Relaxed crystal structures

AgRhP2S6 (P-31c), relaxed in r2SCAN+rVV10:
{"group": "P-31c", "cell": {"a": 5.958, "c": 13.024}, "sites": [["Ag", "2c", "1/3", "2/3", 0.25], ["Rh", "2a", 0, 0, 0.25], ["P", "4f", "1/3", "2/3", 0.6662], ["S", "12i", 0.0196, 0.319, 0.6275]]}

CuScP2Se6 (P-31c), relaxed in r2SCAN+rVV10:
{"group": "P-31c", "cell": {"a": 6.343, "c": 13.311}, "sites": [["Cu", "2c", "1/3", "2/3", 0.25], ["Sc", "2a", 0, 0, 0.25], ["P", "4f", "1/3", "2/3", 0.6665], ["Se", "12i", -0.0017, 0.3344, 0.623]]}

CuRhP2S6 (P-31c), relaxed in r2SCAN+rVV10:
{"group": "P-31c", "cell": {"a": 5.839, "c": 12.784}, "sites": [["Cu", "2c", "1/3", "2/3", 0.25], ["Rh", "2a", 0, 0, 0.25], ["P", "4f", "1/3", "2/3", 0.6648], ["S", "12i", -0.0021, 0.3201, 0.6303]]}

CuAlP2S6 (P-31c), relaxed in r2SCAN+rVV10:
{"group": "P-31c", "cell": {"a": 5.882, "c": 12.751}, "sites": [["Cu", "2c", "1/3", "2/3", 0.25], ["Al", "2a", 0, 0, 0.25], ["P", "4f", "1/3", "2/3", 0.6646], ["S", "12i", 0.0039, 0.3231, 0.6277]]}

CuCoP2S6 (P-31c), relaxed in r2SCAN+rVV10:
{"group": "P-31c", "cell": {"a": 5.777, "c": 12.693}, "sites": [["Cu", "2c", "1/3", "2/3", 0.25], ["Co", "2a", 0, 0, 0.25], ["P", "4f", "1/3", "2/3", 0.6649], ["S", "12i", -0.0011, 0.3104, 0.6324]]}

LuCuP2Se6 (P-31c), relaxed in r2SCAN+rVV10:
{"group": "P-31c", "cell": {"a": 6.415, "c": 13.433}, "sites": [["Cu", "2c", "1/3", "2/3", 0.25], ["Lu", "2a", 0, 0, 0.25], ["P", "4f", "1/3", "2/3", 0.6666], ["Se", "12i", -0.0026, 0.3446, 0.6223]]}

AgRhP2S6 (P-31c), relaxed in r2SCAN:
{"group": "P-31c", "cell": {"a": 5.985, "c": 13.695}, "sites": [["Ag", "2c", "1/3", "2/3", 0.25], ["Rh", "2a", 0, 0, 0.25], ["P", "4f", "1/3", "2/3", 0.6704], ["S", "12i", 0.0216, 0.3198, 0.6335]]}

LuCuP2Se6 (P31c), relaxed in r2SCAN+rVV10:
{"group": "P31c", "cell": {"a": 6.476, "c": 13.53}, "sites": [["Cu", "2b", "1/3", "2/3", 0.3365], ["Lu", "2a", 0, 0, 0.2319], ["P", "2b", "1/3", "2/3", 0.6573], ["P", "2b", "1/3", "2/3", 0.8233], ["Se", "6c", 0.0019, 0.3503, 0.6142], ["Se", "6c", -0.3311, -0.0212, 0.8761]]}

LuCuP2Se6 (P21), relaxed in r2SCAN+rVV10:
{"group": "P2_1", "cell": {"a": 6.478, "b": 11.274, "c": 7.217, "beta": 107.03}, "sites": [["Cu", "2a", 0.8128, 0.333, 0.2035], ["Lu", "2a", 0.7444, 0.6685, 0.0109], ["P", "2a", 0.7958, 0.9981, 0.1567], ["P", "2a", 0.3076, 0.5011, 0.1689], ["Se", "2a", 0.0091, 0.1558, 0.2534], ["Se", "2a", 0.0148, 0.5093, 0.2708], ["Se", "2a", 0.48, 0.3311, 0.2716], ["Se", "2a", 0.4963, 0.6598, 0.2657], ["Se", "2a", 0.5017, 1, 0.2415], ["Se", "2a", -0.0047, 0.8418, 0.2495]]}
